Relaxed structures from a DFT study of a neutral Ga atom on Al's site in clean AlN(0001)-2×2 with Al adatoms

They can include metastable forms, forms that only their symmetry keeps from distorting, and reference structures, such as a clean host or a free molecule. Many lattices were held, and may come from another functional. Learned potentials proposed many of the starting structures, and made any amorphous part.

A slab (62 Al, 3 B, 9 F, 1 Ga, 9 H and 60 N atoms), relaxed in r2SCAN+rVV10 with the first 45 atoms held:
144
Lattice="10.7519 0 0 -5.3759 9.3114 0 0 0 27.5" pbc="T T F"
F 0.502 0.077 6
F 2.504 1.078 6
F 7.746 1.948 6
F 5.878 3.181 6
F 7.88 4.182 6
F 2.37 5.052 6
F 0.502 6.285 6
F 2.504 7.286 6
F -3.006 8.156 6
B 1.792 0 6.457
B 7.168 3.104 6.457
B 1.792 6.208 6.457
H 7.168 0 6.987
H -0.896 1.552 6.987
H 4.48 1.552 6.987
H 1.792 3.104 6.987
H -0.896 4.656 6.987
H 4.48 4.656 6.987
H -3.584 6.208 6.987
H -0.896 7.76 6.987
H 4.48 7.76 6.987
N 1.792 0 7.997
N 7.168 0 7.997
N -0.896 1.552 7.997
N 4.48 1.552 7.997
N 1.792 3.104 7.997
N 7.168 3.104 7.997
N -0.896 4.656 7.997
N 4.48 4.656 7.997
N -3.584 6.208 7.997
N 1.792 6.208 7.997
N -0.896 7.76 7.997
N 4.48 7.76 7.997
Al 3.584 0 8.585
Al 8.96 0 8.585
Al 0.896 1.552 8.585
Al 6.272 1.552 8.585
Al -1.792 3.104 8.585
Al 3.584 3.104 8.585
Al 0.896 4.656 8.585
Al 6.272 4.656 8.585
Al -1.792 6.208 8.585
Al 3.584 6.208 8.585
Al -4.48 7.76 8.585
Al 0.896 7.76 8.585
N 3.591 0 10.471
N 8.96 0 10.464
N 6.269 1.545 10.471
N 0.892 1.559 10.468
N -1.784 3.104 10.471
N 3.584 3.104 10.464
N 0.893 4.649 10.471
N 6.268 4.663 10.468
N -1.792 6.208 10.464
N 3.591 6.208 10.471
N 0.892 7.766 10.467
N 6.268 7.753 10.471
Al 1.79 0.002 11.073
Al -0.893 1.554 11.092
Al 4.481 1.551 11.093
Al 1.789 3.102 11.092
Al 7.167 3.106 11.073
Al -0.895 4.654 11.093
Al 4.483 4.658 11.092
Al 1.791 6.209 11.074
Al 7.165 6.206 11.092
Al -0.893 7.761 11.092
Al 4.481 7.758 11.093
Al 1.789 9.309 11.091
N 1.789 0.004 12.96
N -0.892 1.551 12.971
N 4.48 1.553 12.972
N 1.791 3.1 12.97
N 7.166 3.108 12.96
N -0.897 4.657 12.973
N 4.484 4.655 12.97
N 1.79 6.212 12.961
N 7.167 6.204 12.971
N -0.892 7.758 12.97
N 4.48 7.761 12.972
N 1.791 9.307 12.97
Al 8.958 0.003 13.584
Al 0.897 1.551 13.599
Al 6.278 1.554 13.576
Al 3.582 3.108 13.581
Al 8.957 3.101 13.579
Al 0.9 4.657 13.579
Al 6.273 4.654 13.599
Al -1.793 6.211 13.584
Al 3.581 6.205 13.579
Al -4.476 7.761 13.579
Al 0.897 7.758 13.599
Al -1.796 9.308 13.576
N 8.956 0.006 15.457
N 0.897 1.552 15.5
N 6.282 1.553 15.451
N 3.579 3.112 15.454
N 8.956 3.098 15.455
N 0.904 4.656 15.455
N 6.273 4.655 15.5
N -1.795 6.214 15.458
N 3.58 6.201 15.455
N -4.472 7.76 15.455
N 0.896 7.759 15.5
N -1.797 9.304 15.451
Al 4.48 1.552 16.042
Al 7.175 0.015 16.092
Al 9.839 1.552 16.091
Al 1.801 3.118 16.092
Al 7.176 3.089 16.092
Al -0.895 4.655 16.055
Al 4.464 4.655 16.092
Al -3.575 6.222 16.091
Al 1.801 6.193 16.092
Al -0.913 7.761 16.092
Al 4.48 7.759 16.055
Al -3.575 9.297 16.092
N 4.481 1.551 17.865
N -0.895 4.655 17.885
N 4.481 7.759 17.885
N 7.174 0.014 17.994
N 9.841 1.552 17.992
N 1.802 3.116 17.994
N 7.174 3.089 17.995
N 4.466 4.653 17.995
N -3.576 6.221 17.992
N 1.8 6.194 17.992
N -0.911 7.762 17.994
N -3.574 9.299 17.995
Al 0.895 1.552 18.441
Al 6.273 4.657 18.443
Al 0.897 7.759 18.443
Al 3.605 3.068 18.65
Al 3.605 0.035 18.651
Al 6.232 1.552 18.651
Al -1.776 3.131 18.656
Al 0.865 4.655 18.656
Al -1.775 6.18 18.655
Al 3.601 6.235 18.656
Al 6.241 7.76 18.656
Al 3.6 9.283 18.655
Ga 4.482 1.55 20.418
Al -0.895 4.656 20.474
Al 4.479 7.759 20.474

A slab (62 Al, 3 B, 9 F, 1 Ga, 9 H and 60 N atoms), relaxed in r2SCAN+rVV10 with the first 45 atoms held:
144
Lattice="10.7519 0 0 -5.3759 9.3114 0 0 0 27.5" pbc="T T F"
F 0.502 0.077 6
F 2.504 1.078 6
F 7.746 1.948 6
F 5.878 3.181 6
F 7.88 4.182 6
F 2.37 5.052 6
F 0.502 6.285 6
F 2.504 7.286 6
F -3.006 8.156 6
B 1.792 0 6.457
B 7.168 3.104 6.457
B 1.792 6.208 6.457
H 7.168 0 6.987
H -0.896 1.552 6.987
H 4.48 1.552 6.987
H 1.792 3.104 6.987
H -0.896 4.656 6.987
H 4.48 4.656 6.987
H -3.584 6.208 6.987
H -0.896 7.76 6.987
H 4.48 7.76 6.987
N 1.792 0 7.997
N 7.168 0 7.997
N -0.896 1.552 7.997
N 4.48 1.552 7.997
N 1.792 3.104 7.997
N 7.168 3.104 7.997
N -0.896 4.656 7.997
N 4.48 4.656 7.997
N -3.584 6.208 7.997
N 1.792 6.208 7.997
N -0.896 7.76 7.997
N 4.48 7.76 7.997
Al 3.584 0 8.585
Al 8.96 0 8.585
Al 0.896 1.552 8.585
Al 6.272 1.552 8.585
Al -1.792 3.104 8.585
Al 3.584 3.104 8.585
Al 0.896 4.656 8.585
Al 6.272 4.656 8.585
Al -1.792 6.208 8.585
Al 3.584 6.208 8.585
Al -4.48 7.76 8.585
Al 0.896 7.76 8.585
N 3.591 0 10.471
N 8.959 0 10.464
N 6.268 1.545 10.471
N 0.892 1.559 10.468
N -1.785 3.104 10.471
N 3.584 3.104 10.464
N 0.893 4.649 10.471
N 6.268 4.662 10.468
N -1.792 6.208 10.464
N 3.591 6.207 10.471
N 0.892 7.766 10.468
N 6.268 7.753 10.471
Al 1.791 0.002 11.074
Al -0.893 1.553 11.091
Al 4.481 1.551 11.094
Al 1.79 3.102 11.092
Al 7.167 3.106 11.073
Al -0.894 4.654 11.092
Al 4.483 4.657 11.092
Al 1.791 6.209 11.074
Al 7.165 6.206 11.092
Al -0.893 7.762 11.092
Al 4.48 7.758 11.092
Al 1.788 9.31 11.092
N 1.79 0.004 12.961
N -0.893 1.55 12.97
N 4.479 1.553 12.972
N 1.793 3.099 12.971
N 7.165 3.108 12.961
N -0.896 4.657 12.97
N 4.483 4.653 12.971
N 1.79 6.211 12.962
N 7.168 6.204 12.97
N -0.892 7.759 12.971
N 4.479 7.76 12.97
N 1.79 9.307 12.971
Al 8.957 0.002 13.581
Al 0.897 1.551 13.598
Al 6.275 1.554 13.58
Al 3.583 3.105 13.588
Al 8.957 3.102 13.575
Al 0.901 4.655 13.578
Al 6.272 4.655 13.598
Al -1.792 6.211 13.581
Al 3.582 6.203 13.578
Al -4.477 7.761 13.575
Al 0.897 7.757 13.6
Al -1.795 9.31 13.58
N 8.957 3.1 15.45
N -4.475 7.76 15.45
N 8.954 0.004 15.455
N 0.894 1.552 15.499
N 6.28 1.553 15.457
N 3.582 3.107 15.462
N 0.906 4.653 15.453
N 6.273 4.657 15.498
N -1.793 6.215 15.455
N 3.582 6.198 15.453
N 0.897 7.757 15.504
N -1.797 9.305 15.457
Al 7.176 0.015 16.09
Al 4.479 1.554 16.071
Al 9.834 1.552 16.083
Al 1.806 3.117 16.102
Al 7.178 3.093 16.082
Al 4.462 4.65 16.102
Al -0.893 4.655 16.053
Al -3.574 6.226 16.083
Al 1.805 6.186 16.086
Al -0.913 7.76 16.09
Al 4.479 7.756 16.053
Al -3.58 9.297 16.082
N 4.512 1.496 17.896
N -0.899 4.659 17.884
N 4.479 7.763 17.884
N 7.179 0.006 17.998
N 9.824 1.551 17.983
N 1.763 3.111 17.993
N 7.18 3.1 17.984
N 4.488 4.685 17.993
N -3.567 6.235 17.983
N 1.806 6.183 17.987
N -0.907 7.753 17.998
N -3.587 9.299 17.984
Al 0.875 1.547 18.412
Al 6.286 4.672 18.413
Al 0.905 7.744 18.41
Al 3.582 0.015 18.623
Al 6.26 1.561 18.623
Al -1.774 3.135 18.653
Al 0.861 4.651 18.653
Al -1.776 6.178 18.658
Al 3.605 6.235 18.653
Al 6.236 7.759 18.653
Al 3.602 9.283 18.658
Ga 3.592 3.089 18.86
Al 4.524 1.475 20.468
Al -0.899 4.658 20.475
Al 4.479 7.763 20.475

A slab (62 Al, 3 B, 9 F, 1 Ga, 9 H and 60 N atoms), relaxed in r2SCAN+rVV10 with the first 45 atoms held:
144
Lattice="10.7519 0 0 -5.3759 9.3114 0 0 0 27.5" pbc="T T F"
F 0.502 0.077 6
F 2.504 1.078 6
F 7.746 1.948 6
F 5.878 3.181 6
F 7.88 4.182 6
F 2.37 5.052 6
F 0.502 6.285 6
F 2.504 7.286 6
F -3.006 8.156 6
B 1.792 0 6.457
B 7.168 3.104 6.457
B 1.792 6.208 6.457
H 7.168 0 6.987
H -0.896 1.552 6.987
H 4.48 1.552 6.987
H 1.792 3.104 6.987
H -0.896 4.656 6.987
H 4.48 4.656 6.987
H -3.584 6.208 6.987
H -0.896 7.76 6.987
H 4.48 7.76 6.987
N 1.792 0 7.997
N 7.168 0 7.997
N -0.896 1.552 7.997
N 4.48 1.552 7.997
N 1.792 3.104 7.997
N 7.168 3.104 7.997
N -0.896 4.656 7.997
N 4.48 4.656 7.997
N -3.584 6.208 7.997
N 1.792 6.208 7.997
N -0.896 7.76 7.997
N 4.48 7.76 7.997
Al 3.584 0 8.585
Al 8.96 0 8.585
Al 0.896 1.552 8.585
Al 6.272 1.552 8.585
Al -1.792 3.104 8.585
Al 3.584 3.104 8.585
Al 0.896 4.656 8.585
Al 6.272 4.656 8.585
Al -1.792 6.208 8.585
Al 3.584 6.208 8.585
Al -4.48 7.76 8.585
Al 0.896 7.76 8.585
N 3.591 0.001 10.471
N 8.96 0.001 10.464
N 6.269 1.546 10.471
N 0.892 1.559 10.468
N -1.784 3.104 10.471
N 3.584 3.105 10.464
N 0.893 4.649 10.471
N 6.268 4.663 10.468
N -1.792 6.208 10.464
N 3.592 6.208 10.471
N 0.892 7.767 10.468
N 6.269 7.753 10.471
Al 1.791 0.003 11.074
Al -0.893 1.554 11.092
Al 4.481 1.551 11.093
Al 1.789 3.102 11.092
Al 7.167 3.106 11.073
Al -0.895 4.655 11.093
Al 4.483 4.658 11.092
Al 1.791 6.21 11.074
Al 7.165 6.206 11.092
Al -0.893 7.762 11.092
Al 4.481 7.759 11.093
Al 1.789 9.31 11.092
N 1.79 0.005 12.961
N -0.892 1.552 12.971
N 4.48 1.554 12.971
N 1.791 3.101 12.971
N 7.166 3.108 12.961
N -0.896 4.658 12.971
N 4.484 4.656 12.971
N 1.791 6.212 12.961
N 7.168 6.205 12.97
N -0.892 7.76 12.97
N 4.48 7.762 12.971
N 1.791 9.309 12.97
Al 8.959 0.004 13.583
Al 0.897 1.551 13.6
Al 6.276 1.555 13.578
Al 3.583 3.107 13.582
Al 8.958 3.101 13.579
Al 0.9 4.658 13.578
Al 6.274 4.655 13.597
Al -1.793 6.212 13.583
Al 3.582 6.207 13.578
Al -4.475 7.762 13.579
Al 0.897 7.759 13.597
Al -1.796 9.31 13.579
N 8.957 0.008 15.457
N 0.897 1.553 15.501
N 6.279 1.554 15.455
N 3.581 3.112 15.456
N 8.957 3.099 15.454
N 0.904 4.658 15.453
N 6.274 4.657 15.498
N -1.794 6.215 15.458
N 3.581 6.204 15.454
N -4.472 7.761 15.454
N 0.897 7.761 15.498
N -1.796 9.307 15.454
Al 7.177 0.017 16.089
Al 4.479 1.553 16.053
Al 9.843 1.553 16.095
Al 1.8 3.118 16.093
Al 7.178 3.091 16.09
Al -0.894 4.655 16.053
Al 4.464 4.658 16.088
Al -3.575 6.224 16.089
Al 1.801 6.195 16.088
Al -0.912 7.762 16.089
Al 4.482 7.762 16.054
Al -3.577 9.301 16.096
N 4.477 1.554 17.886
N -0.893 4.654 17.886
N 4.483 7.764 17.887
N 7.169 0.015 17.991
N 9.795 1.554 17.99
N 7.17 3.094 17.992
N 1.826 3.163 17.987
N 4.471 4.664 17.989
N -3.572 6.216 17.991
N 1.803 6.204 17.99
N -0.906 7.756 17.991
N -3.552 9.259 17.991
Al 6.273 4.658 18.435
Al 0.897 7.762 18.434
Ga 0.9 1.558 18.56
Al -1.773 6.179 18.65
Al 3.603 6.24 18.648
Al 3.609 0.024 18.655
Al 6.237 1.554 18.651
Al -1.784 3.137 18.655
Al 3.61 3.086 18.652
Al 0.868 4.669 18.653
Al 6.243 7.751 18.656
Al 3.591 9.282 18.655
Al 4.474 1.558 20.474
Al -0.889 4.653 20.474
Al 4.481 7.763 20.474

A slab (62 Al, 3 B, 9 F, 1 Ga, 9 H and 60 N atoms), relaxed in r2SCAN+rVV10 with the first 45 atoms held:
144
Lattice="10.7519 0 0 -5.3759 9.3114 0 0 0 27.5" pbc="T T F"
F 0.502 0.077 6
F 2.504 1.078 6
F 7.746 1.948 6
F 5.878 3.181 6
F 7.88 4.182 6
F 2.37 5.052 6
F 0.502 6.285 6
F 2.504 7.286 6
F -3.006 8.156 6
B 1.792 0 6.457
B 7.168 3.104 6.457
B 1.792 6.208 6.457
H 7.168 0 6.987
H -0.896 1.552 6.987
H 4.48 1.552 6.987
H 1.792 3.104 6.987
H -0.896 4.656 6.987
H 4.48 4.656 6.987
H -3.584 6.208 6.987
H -0.896 7.76 6.987
H 4.48 7.76 6.987
N 1.792 0 7.997
N 7.168 0 7.997
N -0.896 1.552 7.997
N 4.48 1.552 7.997
N 1.792 3.104 7.997
N 7.168 3.104 7.997
N -0.896 4.656 7.997
N 4.48 4.656 7.997
N -3.584 6.208 7.997
N 1.792 6.208 7.997
N -0.896 7.76 7.997
N 4.48 7.76 7.997
Al 3.584 0 8.585
Al 8.96 0 8.585
Al 0.896 1.552 8.585
Al 6.272 1.552 8.585
Al -1.792 3.104 8.585
Al 3.584 3.104 8.585
Al 0.896 4.656 8.585
Al 6.272 4.656 8.585
Al -1.792 6.208 8.585
Al 3.584 6.208 8.585
Al -4.48 7.76 8.585
Al 0.896 7.76 8.585
N 3.591 0 10.472
N 8.96 0.001 10.464
N 6.268 1.546 10.472
N 0.891 1.559 10.467
N -1.784 3.104 10.471
N 3.584 3.104 10.465
N 0.892 4.65 10.47
N 6.268 4.663 10.467
N -1.793 6.208 10.464
N 3.591 6.208 10.47
N 0.892 7.766 10.467
N 6.268 7.753 10.47
Al 1.789 0.002 11.072
Al -0.893 1.554 11.093
Al 4.481 1.551 11.095
Al 1.787 3.102 11.091
Al 7.167 3.107 11.073
Al -0.895 4.655 11.092
Al 4.483 4.659 11.09
Al 1.791 6.21 11.074
Al 7.165 6.206 11.093
Al -0.893 7.761 11.091
Al 4.481 7.758 11.092
Al 1.789 9.309 11.09
N 1.786 0.005 12.958
N -0.893 1.552 12.973
N 4.479 1.554 12.976
N 1.788 3.101 12.969
N 7.167 3.111 12.957
N -0.897 4.658 12.972
N 4.484 4.658 12.968
N 1.789 6.212 12.962
N 7.167 6.205 12.972
N -0.892 7.757 12.968
N 4.479 7.762 12.971
N 1.791 9.307 12.969
Al 8.957 0.003 13.584
Al 0.897 1.551 13.6
Al 6.28 1.555 13.573
Al 3.579 3.112 13.577
Al 8.957 3.102 13.579
Al 0.899 4.658 13.58
Al 6.272 4.655 13.599
Al -1.793 6.211 13.584
Al 3.58 6.207 13.579
Al -4.477 7.761 13.578
Al 0.896 7.759 13.6
Al -1.799 9.305 13.573
N 6.326 1.554 15.443
N 3.555 3.154 15.446
N -1.822 9.265 15.444
N 8.96 0.006 15.458
N 0.897 1.553 15.504
N 8.96 3.101 15.456
N 0.899 4.661 15.455
N 6.271 4.656 15.503
N -1.797 6.21 15.458
N 3.578 6.208 15.456
N -4.478 7.757 15.456
N 0.895 7.762 15.504
Al 7.184 0.012 16.096
Ga 4.478 1.554 16.068
Al 9.838 1.553 16.092
Al 1.79 3.125 16.097
Al 7.184 3.096 16.097
Al -0.897 4.657 16.057
Al 4.462 4.668 16.097
Al -3.577 6.223 16.091
Al 1.8 6.195 16.093
Al -0.914 7.752 16.096
Al 4.479 7.76 16.056
Al -3.586 9.292 16.097
N -0.897 4.657 17.888
N 4.479 7.761 17.888
N 7.173 0.015 17.998
N 4.479 1.554 17.953
N 9.838 1.554 17.992
N 1.799 3.118 17.998
N 7.174 3.092 17.999
N 4.465 4.657 17.999
N -3.577 6.223 17.992
N 1.799 6.195 17.993
N -0.912 7.762 17.998
N -3.577 9.3 17.998
Al 0.892 1.553 18.441
Al 6.273 4.659 18.444
Al 0.896 7.76 18.444
Al 3.593 0.019 18.685
Al 6.25 1.554 18.684
Al -1.776 3.133 18.66
Al 3.593 3.088 18.682
Al 0.862 4.658 18.661
Al -1.778 6.18 18.658
Al 3.598 6.238 18.661
Al 6.238 7.76 18.659
Al 3.599 9.285 18.658
Al 4.479 1.554 20.501
Al -0.897 4.658 20.479
Al 4.48 7.762 20.478

A slab (62 Al, 3 B, 9 F, 1 Ga, 9 H and 60 N atoms), relaxed in r2SCAN+rVV10 with the first 45 atoms held:
144
Lattice="10.7519 0 0 -5.3759 9.3114 0 0 0 27.5" pbc="T T F"
F 0.502 0.077 6
F 2.504 1.078 6
F 7.746 1.948 6
F 5.878 3.181 6
F 7.88 4.182 6
F 2.37 5.052 6
F 0.502 6.285 6
F 2.504 7.286 6
F -3.006 8.156 6
B 1.792 0 6.457
B 7.168 3.104 6.457
B 1.792 6.208 6.457
H 7.168 0 6.987
H -0.896 1.552 6.987
H 4.48 1.552 6.987
H 1.792 3.104 6.987
H -0.896 4.656 6.987
H 4.48 4.656 6.987
H -3.584 6.208 6.987
H -0.896 7.76 6.987
H 4.48 7.76 6.987
N 1.792 0 7.997
N 7.168 0 7.997
N -0.896 1.552 7.997
N 4.48 1.552 7.997
N 1.792 3.104 7.997
N 7.168 3.104 7.997
N -0.896 4.656 7.997
N 4.48 4.656 7.997
N -3.584 6.208 7.997
N 1.792 6.208 7.997
N -0.896 7.76 7.997
N 4.48 7.76 7.997
Al 3.584 0 8.585
Al 8.96 0 8.585
Al 0.896 1.552 8.585
Al 6.272 1.552 8.585
Al -1.792 3.104 8.585
Al 3.584 3.104 8.585
Al 0.896 4.656 8.585
Al 6.272 4.656 8.585
Al -1.792 6.208 8.585
Al 3.584 6.208 8.585
Al -4.48 7.76 8.585
Al 0.896 7.76 8.585
N 3.592 0 10.47
N 8.96 0 10.464
N 6.269 1.546 10.471
N 0.892 1.559 10.468
N -1.785 3.104 10.47
N 3.584 3.104 10.465
N 0.893 4.649 10.472
N 6.268 4.662 10.468
N -1.792 6.208 10.464
N 3.592 6.208 10.47
N 0.892 7.766 10.468
N 6.268 7.753 10.471
Al 1.791 0.001 11.073
Al 4.481 1.55 11.092
Al -0.894 1.554 11.091
Al 1.789 3.102 11.094
Al 7.167 3.106 11.074
Al -0.896 4.654 11.091
Al 4.483 4.658 11.091
Al 1.791 6.21 11.073
Al 7.165 6.206 11.092
Al -0.893 7.761 11.093
Al 4.481 7.758 11.094
Al 1.789 9.31 11.092
N 1.791 0.002 12.959
N -0.894 1.551 12.968
N 4.481 1.552 12.97
N 1.791 3.101 12.975
N 7.166 3.108 12.962
N -0.899 4.657 12.969
N 4.484 4.656 12.969
N 1.791 6.213 12.959
N 7.167 6.204 12.971
N -0.892 7.759 12.972
N 4.479 7.761 12.973
N 1.791 9.308 12.971
Al 8.957 0.003 13.583
Al 0.895 1.548 13.593
Al 6.276 1.554 13.579
Al 3.586 3.106 13.579
Al 8.958 3.101 13.579
Al 0.898 4.66 13.575
Al 6.273 4.655 13.599
Al -1.794 6.211 13.584
Al 3.58 6.204 13.58
Al -4.475 7.761 13.578
Al 0.897 7.759 13.599
Al -1.796 9.31 13.579
N 3.625 3.11 15.449
N 0.881 4.695 15.446
N 8.953 0.004 15.457
N 0.874 1.513 15.488
N 6.284 1.552 15.456
N 8.957 3.099 15.457
N 6.276 4.657 15.5
N -1.799 6.218 15.458
N 3.579 6.2 15.458
N -4.473 7.756 15.455
N 0.895 7.764 15.5
N -1.796 9.307 15.457
Al 7.176 0.015 16.091
Al 4.489 1.548 16.062
Al 9.832 1.549 16.094
Ga 1.8 3.119 16.125
Al 7.177 3.09 16.092
Al -0.904 4.661 16.061
Al 4.471 4.66 16.097
Al -3.576 6.223 16.09
Al 1.8 6.202 16.098
Al -0.913 7.761 16.091
Al 4.48 7.759 16.054
Al -3.575 9.289 16.095
N 4.481 1.554 17.894
N -0.894 4.657 17.893
N 4.481 7.76 17.886
N 7.178 0.013 17.99
N 9.84 1.554 17.996
N 7.177 3.092 17.993
N 4.467 4.656 18
N -3.578 6.223 17.99
N 1.798 6.196 18.001
N -0.911 7.761 17.993
N -3.574 9.299 17.996
N 1.798 3.115 18.091
Al 6.277 4.657 18.445
Al 0.895 7.764 18.445
Al 0.887 1.537 18.471
Al 3.603 0.029 18.658
Al 6.246 1.551 18.657
Al -1.777 3.134 18.658
Al 3.617 3.076 18.689
Al 0.856 4.671 18.691
Al -1.78 6.185 18.656
Al 3.601 6.237 18.657
Al 6.241 7.759 18.655
Al 3.599 9.284 18.654
Al 4.505 1.531 20.487
Al -0.927 4.667 20.487
Al 4.483 7.765 20.474

A slab (62 Al, 3 B, 9 F, 1 Ga, 9 H and 60 N atoms), relaxed in r2SCAN+rVV10 with the first 45 atoms held:
144
Lattice="10.7519 0 0 -5.3759 9.3114 0 0 0 27.5" pbc="T T F"
F 0.502 0.077 6
F 2.504 1.078 6
F 7.746 1.948 6
F 5.878 3.181 6
F 7.88 4.182 6
F 2.37 5.052 6
F 0.502 6.285 6
F 2.504 7.286 6
F -3.006 8.156 6
B 1.792 0 6.457
B 7.168 3.104 6.457
B 1.792 6.208 6.457
H 7.168 0 6.987
H -0.896 1.552 6.987
H 4.48 1.552 6.987
H 1.792 3.104 6.987
H -0.896 4.656 6.987
H 4.48 4.656 6.987
H -3.584 6.208 6.987
H -0.896 7.76 6.987
H 4.48 7.76 6.987
N 1.792 0 7.997
N 7.168 0 7.997
N -0.896 1.552 7.997
N 4.48 1.552 7.997
N 1.792 3.104 7.997
N 7.168 3.104 7.997
N -0.896 4.656 7.997
N 4.48 4.656 7.997
N -3.584 6.208 7.997
N 1.792 6.208 7.997
N -0.896 7.76 7.997
N 4.48 7.76 7.997
Al 3.584 0 8.585
Al 8.96 0 8.585
Al 0.896 1.552 8.585
Al 6.272 1.552 8.585
Al -1.792 3.104 8.585
Al 3.584 3.104 8.585
Al 0.896 4.656 8.585
Al 6.272 4.656 8.585
Al -1.792 6.208 8.585
Al 3.584 6.208 8.585
Al -4.48 7.76 8.585
Al 0.896 7.76 8.585
N 8.96 0 10.465
N 6.271 1.545 10.469
N 0.89 1.556 10.466
N -1.784 3.104 10.473
N 3.584 3.104 10.467
N 0.891 4.651 10.469
N 6.271 4.663 10.466
N -1.792 6.208 10.465
N 3.59 6.21 10.469
N 0.892 7.766 10.469
N 6.269 7.753 10.473
N -1.786 9.309 10.469
Al 1.791 0.002 11.075
Al 4.483 1.547 11.086
Al -0.894 1.553 11.093
Al 1.784 3.102 11.086
Al 7.167 3.106 11.075
Al -0.895 4.655 11.094
Al 4.485 4.662 11.086
Al 1.791 6.209 11.075
Al 7.166 6.206 11.094
Al -0.893 7.761 11.093
Al 4.481 7.759 11.094
Al 1.79 9.309 11.093
N 1.791 0.005 12.964
N 4.503 1.512 12.958
N 9.854 1.549 12.973
N 1.744 3.099 12.958
N 7.165 3.108 12.964
N -0.902 4.658 12.975
N 4.508 4.696 12.958
N -3.58 6.208 12.973
N 1.791 6.21 12.964
N -0.891 7.754 12.973
N 4.481 7.766 12.974
N 1.795 9.304 12.973
Al 8.958 0.003 13.586
Al 0.889 1.546 13.603
Al 6.284 1.549 13.583
Ga 3.583 3.106 13.599
Al 8.956 3.101 13.581
Al 0.892 4.662 13.583
Al 6.281 4.659 13.603
Al -1.793 6.211 13.586
Al 3.581 6.214 13.583
Al -4.475 7.761 13.581
Al 0.898 7.757 13.601
Al -1.795 9.3 13.583
N 8.956 0.006 15.461
N 0.896 1.552 15.505
N 6.279 1.552 15.46
N 3.581 3.11 15.526
N 8.955 3.098 15.458
N 0.904 4.656 15.46
N 6.272 4.656 15.505
N -1.795 6.214 15.461
N 3.581 6.201 15.46
N -4.472 7.761 15.458
N 0.897 7.758 15.503
N -1.795 9.306 15.46
Al 7.176 0.014 16.095
Al 4.485 1.544 16.076
Al 9.838 1.552 16.095
Al 1.791 3.119 16.111
Al 7.176 3.089 16.097
Al -0.897 4.656 16.059
Al 4.468 4.665 16.111
Al -3.575 6.224 16.095
Al 1.801 6.192 16.098
Al -0.912 7.76 16.095
Al 4.481 7.76 16.059
Al -3.575 9.298 16.097
N 4.483 1.547 17.905
N -0.895 4.655 17.89
N 4.481 7.759 17.891
N 7.176 0.012 17.996
N 9.841 1.552 17.995
N 1.796 3.115 18.011
N 7.176 3.09 17.998
N 4.469 4.659 18.011
N -3.576 6.222 17.996
N 1.801 6.194 18
N -0.91 7.759 17.996
N -3.575 9.298 17.998
Al 0.897 7.76 18.447
Al 0.893 1.548 18.452
Al 6.278 4.657 18.453
Al 3.6 0.023 18.668
Al 6.245 1.55 18.668
Al -1.776 3.131 18.658
Al 3.601 3.075 18.665
Al 0.862 4.657 18.668
Al -1.776 6.18 18.658
Al 3.6 6.238 18.668
Al 6.241 7.76 18.66
Al 3.6 9.284 18.657
Al 4.482 1.549 20.484
Al -0.904 4.657 20.48
Al 4.482 7.768 20.48
